Relaxed point defects in Si2Te2SSe (C2)

Each is one defect in a periodic cell, named by the atoms that it adds and removes. Nearby atoms may have rearranged, and its site needn't be the most stable one. Unless it was free, the lattice is the bulk crystal's, which may come from another functional.

One S vacancy (S7Se8Si16Te16, charge +2), relaxed in r2SCAN+rVV10:
47
Lattice="-8.5244 0 8.4832 -8.7046 0 -8.6293 -0.0901 -9.4535 -8.5562" pbc="T T T"
Te -8.834 -8.465 -15.084
S -13.219 -8.385 -11.095
S -4.429 -8.362 -11.012
S -8.805 -3.732 -11.011
Si -6.317 -7.325 -10.724
Te -8.596 -8.428 -10.608
Se -6.315 -6.257 -8.711
Si -13.105 -5.271 -8.574
Si -4.34 -5.068 -8.566
Si -8.678 -0.356 -8.649
Se -11.475 -6.879 -8.285
Si -2.366 -7.31 -6.469
Te -13.083 -3.855 -6.495
Si -6.626 -2.492 -6.533
Te -4.448 -3.757 -6.408
Te -9.008 -8.706 -6.263
S -4.233 -8.398 -6.259
S -8.517 -3.546 -6.298
Si -11.337 -7.608 -6.095
Si -12.722 -9.149 -4.566
Te -6.542 -6.078 -4.496
Si -8.637 -4.67 -4.456
Te -6.306 -1.003 -4.503
Si -4.361 -9.433 -4.359
Te -15.089 -6.085 -4.442
Si -17.259 -4.76 -4.443
Te -10.81 -1.264 -4.427
Te -2.19 -6.036 -4.299
Te -10.83 -5.944 -4.265
S -8.703 -3.611 -2.572
Si -6.39 -7.317 -2.294
Si -10.596 -2.576 -2.286
Te -8.63 -8.488 -2.224
Te -12.862 -3.685 -2.172
Si -1.959 -2.657 -2.134
Te -4.19 -3.859 -2.047
Se -6.506 -6.153 -0.323
Se -10.58 -1.581 -0.228
Se -1.962 -1.542 -0.157
Se -15.227 -1.513 -0.116
Se -10.901 -6.234 0.001
Si -8.612 -0.407 0.01
Se -6.617 -1.525 0.078
Si -6.578 -2.616 2.085
S -8.432 -3.722 2.29
Te -10.716 -1.44 4.067
Te -6.427 -1.284 4.206

One S vacancy (S7Se8Si16Te16, charge -2), relaxed in r2SCAN+rVV10:
47
Lattice="-8.5244 0 8.4832 -8.7046 0 -8.6293 -0.0901 -9.4535 -8.5562" pbc="T T T"
Te -8.834 -8.464 -15.07
Si -8.709 -4.739 -12.877
S -13.142 -8.492 -11.06
S -8.905 -3.655 -10.999
Te -8.712 -8.479 -10.718
S -4.786 -8.611 -10.637
Si -6.482 -7.352 -10.587
Si -12.843 -5.072 -8.767
Se -10.815 -6.01 -8.656
Se -6.456 -6.138 -8.631
Si -4.442 -5.063 -8.566
Si -8.708 -0.385 -8.619
Si -11.169 -7.572 -6.833
Te -8.705 -8.403 -6.635
Te -13.049 -3.805 -6.589
Te -4.45 -3.688 -6.474
Si -2.345 -7.309 -6.448
Si -6.715 -2.602 -6.375
S -4.193 -8.428 -6.2
S -8.54 -3.796 -6.228
Te -10.841 -6.207 -4.572
Si -13.081 -9.008 -4.38
Si -8.746 -4.872 -4.362
Te -10.744 -1.313 -4.354
Si -12.929 -0.066 -4.404
Te -15.075 -6.058 -4.316
Te -6.475 -6.017 -4.274
Te -2.214 -5.973 -4.324
Te -6.55 -1.297 -4.309
S -8.811 -3.797 -2.471
Te -8.515 -8.479 -2.165
Si -6.277 -7.365 -2.16
Te -12.862 -3.795 -2.249
Te -4.281 -3.641 -2.183
Si -10.64 -2.669 -2.223
Si -2.046 -2.514 -2.24
Se -10.546 -1.641 -0.184
Se -6.056 -6.376 -0.109
Se -1.969 -1.538 -0.138
Si -8.596 -0.403 -0.065
Se -11.014 -6.286 -0.007
Se -6.673 -1.664 -0.031
Se -15.307 -1.608 0.018
Si -6.552 -2.644 2.027
S -8.417 -3.732 2.322
Te -6.438 -1.262 4.132
Te -10.8 -1.094 4.223

One S vacancy (S7Se8Si16Te16, charge +1, atomic moments summing to 0.6 μB), relaxed in r2SCAN+rVV10:
47
Lattice="-8.5244 0 8.4832 -8.7046 0 -8.6293 -0.0901 -9.4535 -8.5562" pbc="T T T"
Te -8.847 -8.47 -15.1
Si -8.726 -4.787 -12.914
S -13.249 -8.383 -11.082
S -4.437 -8.371 -11.031
S -8.822 -3.758 -11.001
Te -8.59 -8.451 -10.655
Si -6.328 -7.338 -10.736
Se -6.311 -6.281 -8.712
Si -8.691 -0.364 -8.656
Si -13.128 -5.258 -8.563
Si -4.356 -5.071 -8.585
Se -11.498 -6.861 -8.268
Si -2.359 -7.312 -6.48
Te -13.075 -3.819 -6.508
Te -4.428 -3.733 -6.459
Si -6.603 -2.499 -6.547
Te -8.956 -8.633 -6.351
S -8.494 -3.552 -6.277
S -4.23 -8.395 -6.241
Si -11.303 -7.641 -6.1
Si -12.685 -9.191 -4.572
Te -6.306 -0.985 -4.542
Te -15.066 -6.068 -4.427
Te -6.494 -6.015 -4.44
Si -8.629 -4.689 -4.442
Te -10.799 -1.234 -4.398
Si -4.367 -9.437 -4.344
Te -2.209 -6.023 -4.321
Te -10.841 -5.944 -4.28
S -8.749 -3.632 -2.558
Si -6.42 -7.307 -2.276
Si -10.634 -2.578 -2.281
Te -8.641 -8.489 -2.22
Te -12.883 -3.701 -2.198
Te -4.187 -3.892 -2.05
Si -1.979 -2.679 -2.105
Se -6.514 -6.158 -0.291
Se -10.568 -1.574 -0.226
Se -1.957 -1.558 -0.123
Se -15.241 -1.523 -0.132
Se -10.915 -6.237 -0.015
Si -8.611 -0.396 -0.018
Se -6.622 -1.528 0.072
Si -6.566 -2.604 2.091
S -8.411 -3.727 2.312
Te -10.662 -1.431 4.143
Te -6.451 -1.257 4.207

One S vacancy (S7Se8Si16Te16, charge -1, atomic moments summing to 0.6 μB), loosely relaxed in r2SCAN+rVV10:
47
Lattice="-8.5244 0 8.4832 -8.7046 0 -8.6293 -0.0901 -9.4535 -8.5562" pbc="T T T"
Te -8.844 -8.49 -15.084
Si -8.726 -4.753 -12.901
S -13.186 -8.444 -11.051
S -8.921 -3.717 -10.998
S -4.641 -8.504 -10.897
Te -8.664 -8.476 -10.731
Si -6.429 -7.353 -10.694
Se -6.387 -6.255 -8.677
Si -12.978 -5.122 -8.692
Si -4.406 -5.11 -8.589
Si -8.704 -0.4 -8.634
Se -11.047 -6.282 -8.518
Te -13.06 -3.776 -6.566
Te -8.792 -8.433 -6.543
Si -11.194 -7.544 -6.49
Si -2.349 -7.329 -6.459
Te -4.45 -3.744 -6.492
Si -6.676 -2.594 -6.463
S -8.517 -3.74 -6.255
S -4.212 -8.423 -6.2
Si -12.909 -9.195 -4.541
Te -10.846 -6.071 -4.396
Te -15.066 -6.019 -4.363
Si -8.682 -4.797 -4.374
Te -10.779 -1.289 -4.353
Te -6.471 -1.238 -4.393
Si -12.958 -0.036 -4.39
Te -6.462 -6.002 -4.306
Te -2.217 -5.991 -4.335
S -8.776 -3.696 -2.505
Te -8.549 -8.486 -2.169
Si -6.335 -7.336 -2.17
Te -12.857 -3.76 -2.22
Si -10.639 -2.615 -2.216
Si -2.055 -2.569 -2.182
Te -4.27 -3.727 -2.146
Se -10.56 -1.587 -0.172
Se -6.241 -6.318 -0.121
Se -1.968 -1.565 -0.111
Si -8.615 -0.363 -0.055
Se -10.968 -6.302 -0.019
Se -15.275 -1.588 -0.048
Se -6.656 -1.559 0.017
Si -6.557 -2.603 2.053
S -8.421 -3.698 2.325
Te -6.453 -1.253 4.169
Te -10.684 -1.228 4.184

One Se vacancy (S8Se7Si16Te16, charge +2), relaxed in r2SCAN+rVV10:
47
Lattice="-8.5244 0 8.4832 -8.7046 0 -8.6293 -0.0901 -9.4535 -8.5562" pbc="T T T"
Te -8.914 -8.531 -14.863
S -13.08 -8.439 -11.097
S -8.688 -3.624 -11.067
S -4.602 -8.405 -10.99
Te -8.706 -8.393 -10.906
Si -6.429 -7.286 -10.854
Se -6.409 -6.208 -8.856
Si -4.379 -5.089 -8.692
Si -8.635 -0.369 -8.5
Si -12.683 -5.585 -8.071
Te -9.021 -8.284 -6.769
Si -11.308 -7.194 -6.665
Si -2.369 -7.205 -6.502
Te -4.415 -3.809 -6.543
Si -6.64 -2.653 -6.436
S -12.98 -8.534 -6.26
S -4.25 -8.249 -6.271
S -8.496 -3.773 -6.273
Te -13.229 -3.918 -6.108
Te -15.231 -6.098 -4.687
Te -10.906 -1.378 -4.628
Si -4.392 -9.364 -4.425
Te -10.852 -6.077 -4.418
Si -8.658 -4.797 -4.375
Te -2.228 -5.885 -4.343
Si -4.362 -0.091 -4.269
Te -6.429 -5.974 -4.221
Te -6.482 -1.455 -4.222
S -8.86 -3.714 -2.51
Si -10.693 -2.592 -2.374
Te -12.958 -3.702 -2.301
Si -6.205 -7.328 -2.088
Te -8.472 -8.418 -2.017
Si -1.903 -2.678 -2.011
Te -3.897 -4.223 -1.593
Se -10.657 -1.469 -0.389
Si -8.651 -0.32 -0.24
Se -10.924 -6.266 -0.109
Se -6.666 -1.516 -0.085
Se -6.082 -6.481 0.046
Se -1.882 -1.584 -0.01
Se -15.192 -1.516 0.062
Si -6.655 -2.483 1.994
S -8.521 -3.546 2.231
Si -8.603 -4.586 4.119
Te -6.545 -1.058 4.092
Te -10.702 -1.357 4.314

One Se vacancy (S8Se7Si16Te16, charge -2), loosely relaxed in r2SCAN+rVV10:
47
Lattice="-8.5244 0 8.4832 -8.7046 0 -8.6293 -0.0901 -9.4535 -8.5562" pbc="T T T"
Te -8.819 -8.438 -15.097
Si -8.752 -4.715 -12.889
S -13.177 -8.454 -11.048
S -8.957 -3.654 -11.02
S -4.675 -8.469 -10.922
Te -8.722 -8.436 -10.672
Si -6.493 -7.322 -10.694
Si -12.589 -5.38 -8.864
Se -6.372 -6.272 -8.651
Si -4.409 -5.087 -8.585
Si -8.718 -0.389 -8.632
Si -11.121 -7.108 -6.729
Te -13.003 -3.929 -6.675
Te -8.851 -8.47 -6.514
Te -4.463 -3.731 -6.475
Si -6.712 -2.624 -6.457
Si -2.34 -7.309 -6.434
S -4.189 -8.421 -6.187
S -12.95 -8.35 -6.177
S -8.549 -3.754 -6.225
Te -10.752 -1.3 -4.355
Si -12.93 -0.043 -4.376
Te -10.762 -6.145 -4.302
Te -15.103 -5.982 -4.346
Te -6.451 -6.027 -4.319
Te -2.255 -5.946 -4.323
Si -8.674 -4.821 -4.322
Te -6.612 -1.312 -4.335
Si -4.427 -0.011 -4.308
S -8.777 -3.714 -2.452
Te -8.527 -8.534 -2.193
Si -6.332 -7.328 -2.156
Te -12.857 -3.768 -2.23
Si -10.633 -2.625 -2.21
Si -2.144 -2.55 -2.201
Te -4.354 -3.58 -2.146
Se -6.153 -6.242 -0.208
Se -10.577 -1.593 -0.172
Se -1.972 -1.557 -0.111
Se -10.974 -6.282 -0.003
Se -15.281 -1.57 -0.014
Se -6.669 -1.599 -0.004
Si -8.613 -0.378 -0.01
Si -6.456 -2.698 2.014
S -8.399 -3.681 2.334
Te -6.386 -1.309 4.129
Te -10.703 -1.146 4.199

One Se vacancy (S8Se7Si16Te16, charge -1, atomic moments summing to 0.6 μB), relaxed in r2SCAN+rVV10:
47
Lattice="-8.5244 0 8.4832 -8.7046 0 -8.6293 -0.0901 -9.4535 -8.5562" pbc="T T T"
Te -8.804 -8.453 -15.063
S -13.129 -8.45 -11.059
S -8.866 -3.624 -11.032
S -4.659 -8.442 -10.94
Te -8.734 -8.445 -10.757
Si -6.504 -7.327 -10.715
Se -6.375 -6.293 -8.668
Si -4.406 -5.115 -8.61
Si -8.685 -0.361 -8.614
Si -12.587 -5.394 -8.509
Si -11.289 -7.155 -6.774
Te -8.996 -8.358 -6.647
Si -2.312 -7.3 -6.458
Te -13.043 -3.788 -6.532
Te -4.443 -3.762 -6.5
Si -6.668 -2.626 -6.462
S -8.515 -3.75 -6.253
S -13.028 -8.423 -6.209
S -4.168 -8.403 -6.21
Te -10.843 -6.069 -4.457
Te -15.115 -5.984 -4.362
Te -2.24 -5.922 -4.357
Si -8.675 -4.826 -4.372
Te -10.765 -1.311 -4.373
Si -12.928 -0.025 -4.407
Te -6.453 -6.027 -4.298
Te -6.542 -1.408 -4.272
Si -4.417 -0.037 -4.282
S -8.825 -3.779 -2.476
Te -8.495 -8.452 -2.153
Te -12.904 -3.783 -2.248
Si -10.672 -2.659 -2.249
Si -6.259 -7.321 -2.124
Si -2.064 -2.589 -2.147
Te -4.199 -3.815 -1.99
Se -10.598 -1.611 -0.217
Se -6.055 -6.329 -0.092
Se -1.942 -1.534 -0.101
Si -8.664 -0.37 -0.1
Se -10.958 -6.292 -0.036
Se -15.249 -1.547 -0.002
Se -6.69 -1.55 -0.019
Si -6.537 -2.606 2.02
S -8.429 -3.658 2.31
Te -6.455 -1.185 4.116
Si -8.564 -4.692 4.208
Te -10.707 -1.201 4.236

One Te vacancy (S8Se8Si16Te15, charge +2), loosely relaxed in r2SCAN+rVV10:
47
Lattice="-8.5244 0 8.4832 -8.7046 0 -8.6293 -0.0901 -9.4535 -8.5562" pbc="T T T"
Te -8.936 -8.448 -15.203
Si -8.69 -4.859 -12.85
S -13.331 -8.307 -11.081
S -4.464 -8.552 -10.933
S -8.819 -3.822 -10.945
Si -6.324 -7.429 -10.698
Te -8.507 -8.644 -10.611
Si -8.791 -0.283 -8.8
Se -11.12 -6.607 -8.68
Se -6.332 -6.339 -8.698
Si -4.421 -5.081 -8.686
Si -13.039 -5.303 -8.597
Si -11.16 -8.447 -7.341
Si -6.742 -2.503 -6.753
Te -4.541 -3.679 -6.61
Si -2.424 -7.244 -6.501
Te -12.885 -3.956 -6.476
Te -8.865 -8.542 -6.356
S -4.326 -8.275 -6.24
S -12.926 -8.47 -6.135
S -8.59 -3.451 -6.101
Te -6.666 -1.215 -4.53
Si -4.433 -9.318 -4.352
Te -15.021 -6.12 -4.347
Te -2.217 -6.006 -4.327
Te -6.576 -5.769 -4.295
Te -10.824 -1.033 -4.319
Si -4.252 -0.206 -4.205
Si -7.843 -3.628 -4.079
Te -8.699 -8.335 -2.337
Te -12.874 -3.759 -2.343
S -9.034 -3.621 -2.302
Si -6.469 -7.194 -2.176
Si -10.827 -2.351 -2.199
Te -4.209 -3.913 -2.053
Si -1.989 -2.769 -2.072
Se -15.311 -1.423 -0.253
Se -6.378 -6.306 -0.076
Se -1.978 -1.566 -0.139
Se -10.953 -6.18 -0.049
Se -10.584 -1.304 0.048
Se -6.57 -1.763 0.073
Si -8.392 -0.426 0.12
Si -6.409 -2.755 2.147
S -8.306 -3.796 2.383
Te -10.699 -1.559 4.207
Te -6.438 -1.251 4.16

One Te vacancy (S8Se8Si16Te15, charge -2), loosely relaxed in r2SCAN+rVV10:
47
Lattice="-8.5244 0 8.4832 -8.7046 0 -8.6293 -0.0901 -9.4535 -8.5562" pbc="T T T"
Te -8.819 -8.454 -15.06
Si -4.529 -9.401 -12.88
Si -8.75 -4.728 -12.892
S -13.211 -8.461 -11.101
S -8.878 -3.582 -11.059
S -4.612 -8.442 -10.931
Si -6.502 -7.399 -10.646
Te -8.639 -8.608 -10.495
Si -12.869 -5.163 -8.68
Se -11.046 -6.469 -8.608
Se -6.377 -6.293 -8.628
Si -4.424 -5.091 -8.583
Si -8.69 -0.322 -8.633
Si -10.846 -7.808 -6.581
Te -13.033 -3.893 -6.52
Te -4.451 -3.698 -6.492
Si -6.683 -2.575 -6.458
Si -2.327 -7.292 -6.427
S -8.529 -3.682 -6.251
S -4.177 -8.403 -6.232
S -13.058 -8.219 -6.145
Te -10.785 -6.088 -4.519
Te -6.483 -6.007 -4.395
Si -8.706 -4.783 -4.367
Te -10.83 -1.32 -4.372
Te -15.149 -6.044 -4.29
Te -2.235 -5.982 -4.287
Te -6.565 -1.316 -4.291
S -8.815 -3.697 -2.489
Si -2.022 -2.471 -2.256
Te -8.535 -8.426 -2.177
Si -6.313 -7.287 -2.242
Te -12.861 -3.816 -2.242
Si -10.658 -2.58 -2.162
Te -4.205 -3.682 -2.105
Se -6.233 -6.202 -0.235
Se -10.575 -1.519 -0.181
Se -1.969 -1.467 -0.184
Se -6.732 -1.803 -0.092
Se -10.956 -6.24 0.021
Se -15.262 -1.514 -0.016
Si -8.546 -0.311 0.432
Si -6.512 -2.679 1.956
S -8.404 -3.76 2.303
Te -6.55 -1.133 3.972
Te -10.696 -1.122 4.073
Si -4.289 -0.046 4.188

One Te vacancy (S8Se8Si16Te15, charge +1, atomic moments summing to 0.5 μB), loosely relaxed in r2SCAN+rVV10:
47
Lattice="-8.5244 0 8.4832 -8.7046 0 -8.6293 -0.0901 -9.4535 -8.5562" pbc="T T T"
Te -8.838 -8.418 -15.14
Si -8.798 -4.782 -12.817
S -13.24 -8.428 -11.025
S -8.912 -3.713 -10.938
S -4.623 -8.565 -10.797
Te -8.638 -8.636 -10.673
Si -6.467 -7.41 -10.623
Si -8.738 -0.234 -8.758
Si -13.051 -5.127 -8.651
Si -4.396 -5.14 -8.683
Se -6.363 -6.319 -8.614
Se -11.063 -6.235 -8.472
Si -11.389 -8.258 -7.388
Si -6.649 -2.502 -6.785
Te -4.444 -3.65 -6.653
Te -9.01 -8.54 -6.522
Te -13.04 -3.87 -6.489
Si -2.385 -7.312 -6.41
S -4.241 -8.427 -6.179
S -8.465 -3.555 -6.216
S -12.997 -8.123 -5.88
Te -6.632 -1.29 -4.535
Te -6.341 -5.908 -4.402
Te -10.779 -1.244 -4.35
Si -12.988 -0.022 -4.361
Te -15.153 -6.045 -4.255
Te -2.295 -5.991 -4.276
Si -7.688 -3.804 -4.222
Si -4.317 -0.039 -4.16
S -8.846 -3.908 -2.459
Te -12.736 -3.961 -2.411
Te -8.615 -8.301 -2.303
Si -10.626 -2.634 -2.257
Si -6.343 -7.241 -2.223
Te -4.277 -3.704 -2.074
Si -2.05 -2.604 -2.095
Se -15.262 -1.387 -0.266
Se -6.317 -6.273 -0.159
Se -10.522 -1.751 -0.151
Se -1.958 -1.477 -0.108
Se -10.96 -6.294 0.02
Si -8.562 -0.524 0.005
Se -6.608 -1.679 0.102
Si -6.546 -2.692 2.162
S -8.435 -3.748 2.397
Te -10.717 -1.34 4.204
Te -6.483 -1.243 4.204

One Te vacancy (S8Se8Si16Te15, charge -1, atomic moments summing to 0.6 μB), loosely relaxed in r2SCAN+rVV10:
47
Lattice="-8.5244 0 8.4832 -8.7046 0 -8.6293 -0.0901 -9.4535 -8.5562" pbc="T T T"
Te -8.827 -8.462 -15.047
Si -8.76 -4.762 -12.881
S -13.198 -8.44 -11.067
S -4.602 -8.452 -10.974
S -8.881 -3.669 -11.013
Si -6.485 -7.396 -10.684
Te -8.69 -8.532 -10.566
Se -6.375 -6.33 -8.653
Se -11.018 -6.375 -8.645
Si -12.917 -5.129 -8.645
Si -4.418 -5.134 -8.611
Si -8.678 -0.324 -8.626
Si -10.74 -7.73 -6.706
Te -13.089 -3.798 -6.515
Te -4.455 -3.734 -6.53
Si -6.67 -2.579 -6.493
Si -2.343 -7.312 -6.415
S -12.862 -8.361 -6.258
S -8.516 -3.684 -6.25
S -4.193 -8.427 -6.205
Te -10.722 -6.156 -4.59
Si -12.975 -9.448 -4.423
Te -6.436 -6 -4.368
Si -8.652 -4.788 -4.377
Te -10.803 -1.307 -4.378
Si -12.979 -0.042 -4.398
Te -15.13 -6.059 -4.338
Te -2.259 -5.981 -4.283
Te -6.522 -1.296 -4.338
S -8.794 -3.71 -2.491
Te -12.818 -3.898 -2.298
Te -8.554 -8.412 -2.16
Si -6.319 -7.294 -2.213
Si -10.653 -2.615 -2.216
Si -2.007 -2.529 -2.193
Te -4.238 -3.664 -2.075
Se -6.23 -6.234 -0.188
Se -10.71 -1.545 -0.206
Se -1.951 -1.481 -0.153
Se -10.957 -6.28 0.024
Se -15.251 -1.519 -0.045
Se -6.842 -1.482 0.099
Si -8.844 -0.195 0.304
Si -6.59 -2.592 2.057
S -8.44 -3.725 2.346
Te -10.66 -1.204 4.127
Te -6.513 -1.19 4.153

One Si vacancy (S8Se8Si15Te16, charge -4), relaxed in r2SCAN+rVV10:
47
Lattice="-8.5244 0 8.4832 -8.7046 0 -8.6293 -0.0901 -9.4535 -8.5562" pbc="T T T"
Te -8.892 -8.326 -15.091
S -13.185 -8.466 -11.073
S -4.565 -8.595 -10.909
Si -6.318 -7.268 -10.9
Te -8.625 -8.335 -10.734
S -9.023 -3.774 -10.673
Se -6.313 -6.352 -8.737
Si -13.021 -5.133 -8.668
Se -11.072 -6.365 -8.568
Si -4.404 -5.136 -8.608
Si -8.812 -0.326 -8.561
Te -13.054 -3.721 -6.633
Te -8.763 -8.508 -6.517
Si -10.985 -7.375 -6.521
Te -4.448 -3.777 -6.476
Si -6.668 -2.613 -6.499
S -4.242 -8.556 -6.264
S -12.811 -8.499 -6.253
Si -2.47 -7.249 -6.331
S -8.522 -3.735 -6.222
Te -10.915 -5.97 -4.417
Te -2.16 -5.866 -4.435
Te -6.533 -1.265 -4.386
Te -6.428 -5.988 -4.284
Te -15.078 -5.907 -4.336
Si -8.665 -4.81 -4.344
Te -10.769 -1.253 -4.328
Si -4.275 -0.091 -4.269
S -8.813 -3.747 -2.457
Te -8.538 -8.539 -2.207
Si -6.332 -7.384 -2.175
Te -12.869 -3.728 -2.219
Si -10.645 -2.589 -2.198
Te -4.282 -3.737 -2.084
Si -1.973 -2.675 -1.911
Se -10.439 -1.586 -0.151
Se -6.252 -6.388 -0.118
Se -2.163 -1.285 -0.055
Si -8.514 -0.318 -0.149
Se -11.024 -6.362 -0.017
Se -15.385 -1.576 -0.033
Se -6.454 -1.27 -0.039
Si -6.636 -2.629 1.836
S -8.316 -3.677 2.047
Te -6.394 -1.414 4.093
Si -4.308 -0.061 4.203
Te -10.716 -1.461 4.302

One Si vacancy (S8Se8Si15Te16, charge -3, atomic moments summing to 0.6 μB), loosely relaxed in r2SCAN+rVV10:
47
Lattice="-8.5244 0 8.4832 -8.7046 0 -8.6293 -0.0901 -9.4535 -8.5562" pbc="T T T"
Te -8.822 -8.387 -15.095
S -13.153 -8.469 -11.046
S -4.612 -8.392 -11.008
Si -6.44 -7.193 -10.927
Te -8.677 -8.366 -10.729
S -9.051 -3.702 -10.645
Se -6.337 -6.301 -8.761
Si -13.016 -5.187 -8.663
Se -11.05 -6.383 -8.577
Si -4.388 -5.133 -8.599
Si -8.837 -0.38 -8.561
Te -13.067 -3.813 -6.595
Te -8.771 -8.59 -6.515
Si -10.975 -7.417 -6.548
Te -4.427 -3.769 -6.477
Si -6.668 -2.635 -6.464
S -12.851 -8.463 -6.28
Si -2.341 -7.2 -6.286
S -4.186 -8.386 -6.172
S -8.52 -3.76 -6.226
Te -10.837 -6.058 -4.421
Te -15.493 -5.796 -4.375
Te -1.828 -5.809 -4.36
Te -10.759 -1.282 -4.368
Te -6.539 -1.278 -4.357
Si -12.968 -0.034 -4.407
Te -6.471 -6.062 -4.278
Si -8.651 -4.818 -4.348
Si -4.321 -0.038 -4.295
S -8.794 -3.769 -2.463
Si -10.636 -2.629 -2.253
Te -8.537 -8.594 -2.196
Si -6.331 -7.43 -2.155
Te -12.882 -3.751 -2.222
Te -4.283 -3.818 -2.102
Si -2.037 -2.648 -1.884
Se -10.443 -1.598 -0.225
Si -8.483 -0.361 -0.157
Se -6.256 -6.416 -0.114
Se -6.412 -1.295 -0.079
Se -10.973 -6.317 0.029
Se -15.406 -1.622 -0.016
Se -2.218 -1.28 -0.016
Si -6.597 -2.625 1.816
S -8.311 -3.633 2.021
Te -6.349 -1.384 4.06
Te -10.769 -1.407 4.342

One interstitial S atom (S9Se8Si16Te16, charge -2), loosely relaxed in r2SCAN+rVV10:
49
Lattice="-8.5244 0 8.4832 -8.7046 0 -8.6293 -0.0901 -9.4535 -8.5562" pbc="T T T"
Te -9.128 -8.263 -15.12
S -8.423 -3.415 -11.059
S -13.354 -8.594 -11.019
S -4.587 -8.546 -10.833
Te -8.694 -8.345 -10.672
Si -6.394 -7.315 -10.743
Se -6.424 -6.24 -8.707
Si -12.999 -5.212 -8.67
Si -4.493 -5.029 -8.582
Si -8.765 -0.433 -8.521
Se -11.041 -6.395 -8.431
Si -2.896 -7.847 -6.903
Te -12.982 -3.737 -6.643
Te -8.672 -8.427 -6.404
Si -10.935 -7.345 -6.362
Te -4.48 -3.8 -6.386
Si -6.693 -2.598 -6.343
S -12.762 -8.503 -6.133
S -8.573 -3.675 -6.097
S -4.061 -7.187 -5.232
Si -4.338 -9.269 -4.771
Te -14.682 -5.969 -4.358
Si -16.823 -4.628 -4.378
Te -1.538 -5.989 -4.311
Te -10.951 -5.942 -4.263
Te -10.816 -1.146 -4.283
Si -8.806 -4.645 -4.159
Te -6.576 -1.244 -4.238
Si -4.327 -0.115 -4.175
Te -6.659 -5.874 -4.039
Te -3.988 -4.072 -2.254
S -8.978 -3.565 -2.299
Si -1.772 -2.813 -2.194
Te -8.599 -8.582 -2.113
Te -12.988 -3.513 -2.101
Si -10.781 -2.362 -2.105
Si -6.363 -7.444 -2.043
Se -1.848 -1.86 -0.15
Se -11.132 -6.298 -0.101
Se -6.699 -1.557 -0.128
Se -6.282 -6.336 -0.016
Se -10.606 -1.375 -0.039
Si -8.585 -0.279 -0.022
Se -15.246 -1.49 0.146
S -3.902 -0.181 1.527
Si -6.473 -2.532 1.935
S -8.22 -3.7 2.293
Te -6.332 -1.176 4.03
Te -10.692 -1.392 4.227

One interstitial S atom (S9Se8Si16Te16, charge -1, atomic moments summing to 0.6 μB), loosely relaxed in r2SCAN+rVV10:
49
Lattice="-8.5244 0 8.4832 -8.7046 0 -8.6293 -0.0901 -9.4535 -8.5562" pbc="T T T"
Te -9.153 -8.29 -15.112
S -13.343 -8.545 -11.055
S -8.364 -3.347 -10.961
S -4.541 -8.536 -10.843
Te -8.657 -8.433 -10.675
Si -6.38 -7.365 -10.709
Se -6.427 -6.284 -8.688
Si -12.959 -5.248 -8.701
Si -4.505 -5.052 -8.598
Se -11.014 -6.438 -8.472
Si -8.741 -0.39 -8.523
Si -2.94 -7.85 -6.925
Te -12.966 -3.749 -6.692
Te -8.667 -8.434 -6.443
Si -10.939 -7.369 -6.39
Te -4.487 -3.79 -6.425
Si -6.698 -2.603 -6.325
S -12.778 -8.508 -6.147
S -8.593 -3.65 -6.104
S -4.083 -7.158 -5.252
Si -4.34 -9.238 -4.789
Te -14.809 -6.051 -4.378
Te -10.952 -5.972 -4.286
Si -16.839 -4.557 -4.261
Te -10.829 -1.145 -4.315
Te -1.634 -5.909 -4.168
Si -8.824 -4.641 -4.175
Te -6.533 -1.296 -4.193
Si -4.309 -0.113 -4.184
Te -6.654 -5.854 -4.056
Te -3.796 -4.138 -2.351
S -9.026 -3.574 -2.315
Si -1.693 -2.689 -2.165
Te -8.598 -8.551 -2.112
Si -6.359 -7.414 -2.062
Te -13.029 -3.543 -2.122
Si -10.824 -2.37 -2.126
Se -11.114 -6.284 -0.085
Se -6.28 -6.286 -0.05
Se -1.841 -1.803 -0.101
Se -6.732 -1.657 -0.122
Se -10.639 -1.411 -0.044
Si -8.603 -0.348 -0.022
Se -15.239 -1.437 0.186
S -3.944 -0.169 1.494
Si -6.469 -2.559 1.963
S -8.24 -3.685 2.39
Te -6.329 -1.168 4.037
Te -10.647 -1.358 4.212

One interstitial Se atom (S8Se9Si16Te16, charge -2), loosely relaxed in r2SCAN+rVV10:
49
Lattice="-8.5244 0 8.4832 -8.7046 0 -8.6293 -0.0901 -9.4535 -8.5562" pbc="T T T"
Te -8.878 -8.506 -15.241
S -8.574 -3.789 -11.193
S -13.405 -8.588 -11.045
S -4.495 -8.607 -10.92
Si -6.324 -7.416 -10.783
Te -8.616 -8.46 -10.712
Se -6.316 -6.35 -8.756
Si -12.96 -5.193 -8.728
Si -8.649 -0.509 -8.693
Si -4.376 -5.136 -8.596
Se -10.986 -6.361 -8.516
Te -12.999 -3.774 -6.668
Si -2.641 -7.677 -6.595
Te -8.601 -8.32 -6.446
Si -10.871 -7.278 -6.421
Te -4.491 -3.874 -6.418
Si -6.682 -2.648 -6.445
S -12.673 -8.484 -6.213
S -8.611 -3.605 -6.092
S -4.49 -7.23 -5.41
Si -4.435 -9.268 -4.676
Si -16.978 -4.906 -4.565
Te -1.864 -6.143 -4.452
Te -14.757 -6.093 -4.428
Te -6.481 -1.256 -4.369
Te -10.973 -5.899 -4.31
Si -4.226 -0.144 -4.286
Te -10.883 -1.133 -4.215
Te -6.681 -5.766 -4.055
Si -8.846 -4.568 -4.138
Te -4.036 -4.005 -2.303
S -8.933 -3.519 -2.266
Si -1.787 -2.849 -2.326
Te -8.609 -8.566 -2.222
Si -6.405 -7.388 -2.099
Te -12.882 -3.635 -2.119
Si -10.742 -2.338 -2.021
Se -1.795 -1.869 -0.281
Se -6.242 -6.318 -0.063
Se -6.666 -1.539 -0.057
Se -10.995 -6.347 -0.023
Se -15.209 -1.694 -0.038
Si -8.569 -0.277 0.012
Se -10.568 -1.395 0.072
Se -3.557 -0.302 1.629
Si -6.511 -2.61 1.968
S -8.26 -3.845 2.175
Te -10.583 -1.422 4.088
Te -6.409 -1.28 4.071
